Relaxed structures: InAs/In0.5Al0.5As0.75Sb0.25 on In0.875Al0.125As(001)

Each layer is strained to the substrate's lattice, and an alloy is one quasirandom cell.

A superlattice of the two layers (Al12As43In36Sb5), relaxed in r2SCAN:
96
Lattice="8.5334 0 0 0 8.5334 0 0 0 36.2466" pbc="T T T"
In 0.011 4.29 0.743
In 4.295 8.501 0.721
In 8.512 8.511 0.658
In 4.265 4.304 0.777
As 2.12 8.529 2.216
As 2.128 4.275 2.294
As 6.414 4.291 2.29
As 6.421 8.512 2.266
In 2.131 2.115 3.795
In 6.408 2.13 3.794
In 2.128 6.422 3.808
In 6.412 6.406 3.84
As 0.003 2.13 5.346
As 4.269 2.129 5.337
As 0.012 6.407 5.37
As 4.261 6.408 5.355
In 0.004 0.007 6.902
In 4.267 0.006 6.895
In 0.006 4.262 6.896
In 4.265 4.264 6.889
As 2.136 0.003 8.439
As 6.401 0.002 8.433
As 2.135 4.266 8.443
As 6.402 4.267 8.437
In 2.132 2.131 9.984
In 6.403 2.129 9.979
In 2.131 6.405 9.984
In 6.404 6.406 9.979
As 0 2.117 11.528
As 4.269 2.125 11.515
As 4.27 6.409 11.518
As 8.532 6.416 11.535
In 4.276 4.264 13.038
In 8.526 4.262 13.047
In 0.004 0.004 13.11
In 4.261 0.003 13.072
As 6.379 0.012 14.636
As 2.139 4.262 14.561
As 6.396 4.253 14.588
As 2.153 0.003 14.654
In 2.155 6.354 16.143
In 6.376 6.379 16.13
In 2.158 2.178 16.155
In 6.373 2.152 16.178
As 8.525 6.376 17.631
As 0.01 2.156 17.673
As 4.274 6.275 17.72
As 4.254 2.248 17.767
In 0.055 8.514 19.139
In 4.216 8.509 19.142
Al 4.275 4.283 19.201
In 8.502 4.286 19.225
As 2.236 4.365 20.605
As 6.276 4.27 20.723
As 2.132 8.426 20.723
Sb 6.405 0.002 20.842
In 2.149 2.164 22.08
Al 2.16 6.357 22.074
Al 6.365 2.273 22.21
Al 6.362 6.265 22.208
As 0.04 6.269 23.428
As 8.462 2.251 23.541
As 4.212 6.378 23.532
As 4.319 2.15 23.605
Al 0.087 4.291 24.919
Al 4.179 4.269 24.902
In 0.035 8.494 24.93
Al 4.195 8.527 24.883
As 2.149 4.241 26.275
As 2.251 0.026 26.379
Sb 6.385 4.341 26.392
Sb 6.262 8.462 26.523
In 2.257 6.354 27.843
In 2.183 2.186 27.943
Al 6.239 6.349 28.073
In 6.376 2.182 28.153
Sb 8.49 6.387 29.413
As 0.075 2.165 29.544
As 4.292 6.255 29.556
As 4.21 2.262 29.66
In 4.208 8.498 30.992
In 0.095 0.053 31.074
Al 4.262 4.286 31.103
In 0.005 4.234 31.158
As 6.29 4.258 32.612
As 2.25 4.368 32.559
As 2.172 8.428 32.644
Sb 6.392 0.019 32.699
In 2.181 2.155 34.021
Al 2.159 6.372 34.015
Al 6.366 2.265 34.103
Al 6.387 6.279 34.067
As 0.018 6.355 35.34
As 8.456 2.176 35.427
As 4.262 6.375 35.386
As 4.358 2.162 35.514
